Relaxed structures: Nb5Mo4

In Nb5Mo4, every Nb atom was replaced by Ti, V or Hf. Each began in the structure of Nb5Mo4, and the atoms and the lattice relaxed within its symmetry.

Nb5Mo4 (P-3m1), relaxed in PBEsol (our DFT code):
{"group": "P-3m1", "cell": {"a": 4.52, "c": 8.349}, "sites": [["Mo", "2c", 0, 0, 0.3369], ["Mo", "2d", "1/3", "2/3", 0.8885], ["Nb", "1a", 0, 0, 0], ["Nb", "2d", "1/3", "2/3", 0.2176], ["Nb", "2d", "1/3", "2/3", 0.5627]]}

Nb5Mo4 (P-3m1), relaxed in AM05 (VASP):
{"group": "P-3m1", "cell": {"a": 4.513, "c": 8.335}, "sites": [["Mo", "2c", 0, 0, 0.3368], ["Mo", "2d", "1/3", "2/3", 0.8885], ["Nb", "1a", 0, 0, 0], ["Nb", "2d", "1/3", "2/3", 0.2177], ["Nb", "2d", "1/3", "2/3", 0.5626]]}

Nb5Mo4 (P-3m1), relaxed in TM (VASP):
{"group": "P-3m1", "cell": {"a": 4.546, "c": 8.387}, "sites": [["Mo", "2c", 0, 0, 0.3369], ["Mo", "2d", "1/3", "2/3", 0.8887], ["Nb", "1a", 0, 0, 0], ["Nb", "2d", "1/3", "2/3", 0.2177], ["Nb", "2d", "1/3", "2/3", 0.563]]}

Nb5Mo4 (P-3m1), relaxed in r2SCAN+SOC (our DFT code):
{"group": "P-3m1", "cell": {"a": 4.556, "c": 8.414}, "sites": [["Mo", "2c", 0, 0, 0.3373], ["Mo", "2d", "1/3", "2/3", 0.8886], ["Nb", "1a", 0, 0, 0], ["Nb", "2d", "1/3", "2/3", 0.2174], ["Nb", "2d", "1/3", "2/3", 0.5637]]}

Nb5Mo4 (P-3m1), relaxed in HSE06 (our DFT code):
{"group": "P-3m1", "cell": {"a": 4.532, "c": 8.385}, "sites": [["Mo", "2c", 0, 0, 0.3379], ["Mo", "2d", "1/3", "2/3", 0.8886], ["Nb", "1a", 0, 0, 0], ["Nb", "2d", "1/3", "2/3", 0.2169], ["Nb", "2d", "1/3", "2/3", 0.5651]]}

Nb5Mo4 (P-3m1), relaxed in HISS (our DFT code):
{"group": "P-3m1", "cell": {"a": 4.532, "c": 8.371}, "sites": [["Mo", "2c", 0, 0, 0.3387], ["Mo", "2d", "1/3", "2/3", 0.8886], ["Nb", "1a", 0, 0, 0], ["Nb", "2d", "1/3", "2/3", 0.2164], ["Nb", "2d", "1/3", "2/3", 0.5667]]}

Nb5Mo4 (P-3m1), relaxed in WC (SIESTA):
{"group": "P-3m1", "cell": {"a": 4.535, "c": 8.377}, "sites": [["Mo", "2c", 0, 0, 0.3368], ["Mo", "2d", "1/3", "2/3", 0.8886], ["Nb", "1a", 0, 0, 0], ["Nb", "2d", "1/3", "2/3", 0.2177], ["Nb", "2d", "1/3", "2/3", 0.5627]]}

Ti5Mo4 (P-3m1), relaxed in PBEsol (our DFT code):
{"group": "P-3m1", "cell": {"a": 4.526, "c": 7.917}, "sites": [["Mo", "2c", 0, 0, 0.3436], ["Mo", "2d", "1/3", "2/3", 0.8948], ["Ti", "1a", 0, 0, 0], ["Ti", "2d", "1/3", "2/3", 0.2142], ["Ti", "2d", "1/3", "2/3", 0.5782]]}

Ti5Mo4 (P-3m1), relaxed in r2SCAN+SOC (our DFT code):
{"group": "P-3m1", "cell": {"a": 4.586, "c": 7.947}, "sites": [["Mo", "2c", 0, 0, 0.3445], ["Mo", "2d", "1/3", "2/3", 0.8973], ["Ti", "1a", 0, 0, 0], ["Ti", "2d", "1/3", "2/3", 0.2135], ["Ti", "2d", "1/3", "2/3", 0.581]]}

Ti5Mo4 (P-3m1), relaxed in HSE06 (our DFT code):
{"group": "P-3m1", "cell": {"a": 4.586, "c": 7.894}, "sites": [["Mo", "2c", 0, 0, 0.3451], ["Mo", "2d", "1/3", "2/3", 0.9005], ["Ti", "1a", 0, 0, 0], ["Ti", "2d", "1/3", "2/3", 0.2126], ["Ti", "2d", "1/3", "2/3", 0.5854]]}

Ti5Mo4 (P-3m1), relaxed in HISS (our DFT code):
{"group": "P-3m1", "cell": {"a": 4.601, "c": 7.833}, "sites": [["Mo", "2c", 0, 0, 0.3449], ["Mo", "2d", "1/3", "2/3", 0.9037], ["Ti", "1a", 0, 0, 0], ["Ti", "2d", "1/3", "2/3", 0.2129], ["Ti", "2d", "1/3", "2/3", 0.5866]]}

V5Mo4 (P-3m1), relaxed in PBEsol (our DFT code):
{"group": "P-3m1", "cell": {"a": 4.284, "c": 7.865}, "sites": [["Mo", "2c", 0, 0, 0.3357], ["Mo", "2d", "1/3", "2/3", 0.8884], ["V", "1a", 0, 0, 0], ["V", "2d", "1/3", "2/3", 0.2228], ["V", "2d", "1/3", "2/3", 0.5585]]}

V5Mo4 (P-3m1), relaxed in r2SCAN+SOC (our DFT code):
{"group": "P-3m1", "cell": {"a": 4.314, "c": 7.919}, "sites": [["Mo", "2c", 0, 0, 0.336], ["Mo", "2d", "1/3", "2/3", 0.8885], ["V", "1a", 0, 0, 0], ["V", "2d", "1/3", "2/3", 0.2228], ["V", "2d", "1/3", "2/3", 0.5592]]}

V5Mo4 (P-3m1), relaxed in HSE06 (our DFT code):
{"group": "P-3m1", "cell": {"a": 4.281, "c": 7.908}, "sites": [["Mo", "2c", 0, 0, 0.3359], ["Mo", "2d", "1/3", "2/3", 0.8884], ["V", "1a", 0, 0, 0], ["V", "2d", "1/3", "2/3", 0.2232], ["V", "2d", "1/3", "2/3", 0.5591]]}

V5Mo4 (P-3m1), relaxed in HISS (our DFT code):
{"group": "P-3m1", "cell": {"a": 4.325, "c": 7.704}, "sites": [["Mo", "2c", 0, 0, 0.3354], ["Mo", "2d", "1/3", "2/3", 0.8882], ["V", "1a", 0, 0, 0], ["V", "2d", "1/3", "2/3", 0.2253], ["V", "2d", "1/3", "2/3", 0.5592]]}

Hf5Mo4 (P-3m1), relaxed in PBEsol (our DFT code):
{"group": "P-3m1", "cell": {"a": 4.735, "c": 8.466}, "sites": [["Hf", "1a", 0, 0, 0], ["Hf", "2d", "1/3", "2/3", 0.2145], ["Hf", "2d", "1/3", "2/3", 0.5808], ["Mo", "2c", 0, 0, 0.3519], ["Mo", "2d", "1/3", "2/3", 0.8976]]}

Hf5Mo4 (P-3m1), relaxed in AM05 (VASP):
{"group": "P-3m1", "cell": {"a": 4.728, "c": 8.446}, "sites": [["Hf", "1a", 0, 0, 0], ["Hf", "2d", "1/3", "2/3", 0.2143], ["Hf", "2d", "1/3", "2/3", 0.5808], ["Mo", "2c", 0, 0, 0.3515], ["Mo", "2d", "1/3", "2/3", 0.8979]]}

Hf5Mo4 (P-3m1), relaxed in TM (VASP):
{"group": "P-3m1", "cell": {"a": 4.757, "c": 8.499}, "sites": [["Hf", "1a", 0, 0, 0], ["Hf", "2d", "1/3", "2/3", 0.2147], ["Hf", "2d", "1/3", "2/3", 0.5811], ["Mo", "2c", 0, 0, 0.3512], ["Mo", "2d", "1/3", "2/3", 0.899]]}

Hf5Mo4 (P-3m1), relaxed in r2SCAN+SOC (our DFT code):
{"group": "P-3m1", "cell": {"a": 4.791, "c": 8.506}, "sites": [["Hf", "1a", 0, 0, 0], ["Hf", "2d", "1/3", "2/3", 0.214], ["Hf", "2d", "1/3", "2/3", 0.5834], ["Mo", "2c", 0, 0, 0.3527], ["Mo", "2d", "1/3", "2/3", 0.9007]]}

Hf5Mo4 (P-3m1), relaxed in HSE06 (our DFT code):
{"group": "P-3m1", "cell": {"a": 4.813, "c": 8.5}, "sites": [["Hf", "1a", 0, 0, 0], ["Hf", "2d", "1/3", "2/3", 0.2139], ["Hf", "2d", "1/3", "2/3", 0.5877], ["Mo", "2c", 0, 0, 0.3542], ["Mo", "2d", "1/3", "2/3", 0.9054]]}

Hf5Mo4 (P-3m1), relaxed in HISS (our DFT code):
{"group": "P-3m1", "cell": {"a": 4.814, "c": 8.503}, "sites": [["Hf", "1a", 0, 0, 0], ["Hf", "2d", "1/3", "2/3", 0.2151], ["Hf", "2d", "1/3", "2/3", 0.5894], ["Mo", "2c", 0, 0, 0.3544], ["Mo", "2d", "1/3", "2/3", 0.9084]]}

Hf5Mo4 (P-3m1), relaxed in WC (SIESTA):
{"group": "P-3m1", "cell": {"a": 4.74, "c": 8.493}, "sites": [["Hf", "1a", 0, 0, 0], ["Hf", "2d", "1/3", "2/3", 0.2145], ["Hf", "2d", "1/3", "2/3", 0.5813], ["Mo", "2c", 0, 0, 0.3512], ["Mo", "2d", "1/3", "2/3", 0.8975]]}

V5Mo4 (P-3m1), held on the lattice of Nb5Mo4, relaxed in r2SCAN (our DFT code):
{"group": "P-3m1", "cell": {"a": 4.556, "c": 8.414}, "sites": [["Mo", "2c", 0, 0, 0.3381], ["Mo", "2d", "1/3", "2/3", 0.8879], ["V", "1a", 0, 0, 0], ["V", "2d", "1/3", "2/3", 0.2197], ["V", "2d", "1/3", "2/3", 0.5654]]}

V5Mo4 (P-3m1), held on the lattice of Nb5Mo4, relaxed in PBEsol (our DFT code):
{"group": "P-3m1", "cell": {"a": 4.52, "c": 8.349}, "sites": [["Mo", "2c", 0, 0, 0.3375], ["Mo", "2d", "1/3", "2/3", 0.8881], ["V", "1a", 0, 0, 0], ["V", "2d", "1/3", "2/3", 0.2196], ["V", "2d", "1/3", "2/3", 0.564]]}

V5Mo4 (P-3m1), held on the lattice of Nb5Mo4, relaxed in r2SCAN+SOC (our DFT code):
{"group": "P-3m1", "cell": {"a": 4.557, "c": 8.414}, "sites": [["Mo", "2c", 0, 0, 0.338], ["Mo", "2d", "1/3", "2/3", 0.8879], ["V", "1a", 0, 0, 0], ["V", "2d", "1/3", "2/3", 0.2198], ["V", "2d", "1/3", "2/3", 0.5653]]}

V5Mo4 (P-3m1), held on the lattice of Nb5Mo4, relaxed in HSE06 (our DFT code):
{"group": "P-3m1", "cell": {"a": 4.533, "c": 8.385}, "sites": [["Mo", "2c", 0, 0, 0.3377], ["Mo", "2d", "1/3", "2/3", 0.8862], ["V", "1a", 0, 0, 0], ["V", "2d", "1/3", "2/3", 0.2213], ["V", "2d", "1/3", "2/3", 0.5673]]}

V5Mo4 (P-3m1), held on the lattice of Nb5Mo4, relaxed in HISS (our DFT code):
{"group": "P-3m1", "cell": {"a": 4.532, "c": 8.371}, "sites": [["Mo", "2c", 0, 0, 0.3418], ["Mo", "2d", "1/3", "2/3", 0.8798], ["V", "1a", 0, 0, 0], ["V", "2d", "1/3", "2/3", 0.2283], ["V", "2d", "1/3", "2/3", 0.5694]]}
